Relaxed structures: Ba3In2O5Se

In Ba3In2O5Se, every Ba atom was replaced by Ca, Sr or Pb. Each began in the structure of Ba3In2O5Se, and the atoms and the lattice relaxed within its symmetry.

Ba3In2O5Se (P4/mmm), relaxed in LDA (SIESTA):
{"group": "P4/mmm", "cell": {"a": 4.195, "c": 11.38}, "sites": [["Ba", "1a", 0, 0, 0], ["Ba", "2g", 0, 0, 0.3467], ["In", "2h", 0.5, 0.5, 0.1812], ["O", "1c", 0.5, 0.5, 0], ["O", "4i", 0, 0.5, 0.2028], ["Se", "1d", 0.5, 0.5, 0.5]]}

Ca3In2O5Se (P4/mmm), unstable to distortion according to a learned potential, relaxed in r2SCAN (VASP):
{"group": "P4/mmm", "cell": {"a": 4.108, "c": 10.658}, "sites": [["Ca", "1a", 0, 0, 0], ["Ca", "2g", 0, 0, 0.339], ["In", "2h", 0.5, 0.5, 0.1956], ["O", "1c", 0.5, 0.5, 0], ["O", "4i", 0, 0.5, 0.2184], ["Se", "1d", 0.5, 0.5, 0.5]]}

Ca3In2O5Se (P4/mmm), unstable to distortion according to a learned potential, relaxed in LDA (SIESTA):
{"group": "P4/mmm", "cell": {"a": 4.075, "c": 10.413}, "sites": [["Ca", "1a", 0, 0, 0], ["Ca", "2g", 0, 0, 0.3394], ["In", "2h", 0.5, 0.5, 0.1985], ["O", "1c", 0.5, 0.5, 0], ["O", "4i", 0, 0.5, 0.2205], ["Se", "1d", 0.5, 0.5, 0.5]]}

Sr3In2O5Se (P4/mmm), unstable to distortion according to a learned potential, relaxed in r2SCAN (VASP):
{"group": "P4/mmm", "cell": {"a": 4.16, "c": 11.136}, "sites": [["In", "2h", 0.5, 0.5, 0.1866], ["O", "1c", 0.5, 0.5, 0], ["O", "4i", 0, 0.5, 0.2097], ["Se", "1d", 0.5, 0.5, 0.5], ["Sr", "1a", 0, 0, 0], ["Sr", "2g", 0, 0, 0.3427]]}

Sr3In2O5Se (P4/mmm), unstable to distortion according to a learned potential, relaxed in LDA (SIESTA):
{"group": "P4/mmm", "cell": {"a": 4.127, "c": 10.848}, "sites": [["In", "2h", 0.5, 0.5, 0.19], ["O", "1c", 0.5, 0.5, 0], ["O", "4i", 0, 0.5, 0.2113], ["Se", "1d", 0.5, 0.5, 0.5], ["Sr", "1a", 0, 0, 0], ["Sr", "2g", 0, 0, 0.3432]]}

Pb3In2O5Se (P4/mmm), unstable to distortion according to a learned potential, relaxed in r2SCAN (VASP):
{"group": "P4/mmm", "cell": {"a": 4.177, "c": 10.924}, "sites": [["In", "2h", 0.5, 0.5, 0.1908], ["O", "1c", 0.5, 0.5, 0], ["O", "4i", 0, 0.5, 0.2121], ["Pb", "1a", 0, 0, 0], ["Pb", "2g", 0, 0, 0.3503], ["Se", "1d", 0.5, 0.5, 0.5]]}

Pb3In2O5Se (P4/mmm), unstable to distortion according to a learned potential, relaxed in LDA (SIESTA):
{"group": "P4/mmm", "cell": {"a": 4.153, "c": 10.701}, "sites": [["In", "2h", 0.5, 0.5, 0.1931], ["O", "1c", 0.5, 0.5, 0], ["O", "4i", 0, 0.5, 0.2132], ["Pb", "1a", 0, 0, 0], ["Pb", "2g", 0, 0, 0.3512], ["Se", "1d", 0.5, 0.5, 0.5]]}

Pb3In2O5Se (P4/mmm), held on the lattice of Ba3In2O5Se, relaxed in PBEsol (VASP):
{"group": "P4/mmm", "cell": {"a": 4.212, "c": 11.495}, "sites": [["In", "2h", 0.5, 0.5, 0.1841], ["O", "1c", 0.5, 0.5, 0], ["O", "4i", 0, 0.5, 0.2111], ["Pb", "1a", 0, 0, 0], ["Pb", "2g", 0, 0, 0.3471], ["Se", "1d", 0.5, 0.5, 0.5]]}

Pb3In2O5Se (P4/mmm), held on the lattice of Ba3In2O5Se, relaxed in r2SCAN (VASP):
{"group": "P4/mmm", "cell": {"a": 4.228, "c": 11.696}, "sites": [["In", "2h", 0.5, 0.5, 0.1814], ["O", "1c", 0.5, 0.5, 0], ["O", "4i", 0, 0.5, 0.2079], ["Pb", "1a", 0, 0, 0], ["Pb", "2g", 0, 0, 0.3444], ["Se", "1d", 0.5, 0.5, 0.5]]}

Pb3In2O5Se (P4/mmm), held on the lattice of Ba3In2O5Se, relaxed in LDA (SIESTA):
{"group": "P4/mmm", "cell": {"a": 4.196, "c": 11.382}, "sites": [["In", "2h", 0.5, 0.5, 0.1847], ["O", "1c", 0.5, 0.5, 0], ["O", "4i", 0, 0.5, 0.2114], ["Pb", "1a", 0, 0, 0], ["Pb", "2g", 0, 0, 0.3472], ["Se", "1d", 0.5, 0.5, 0.5]]}
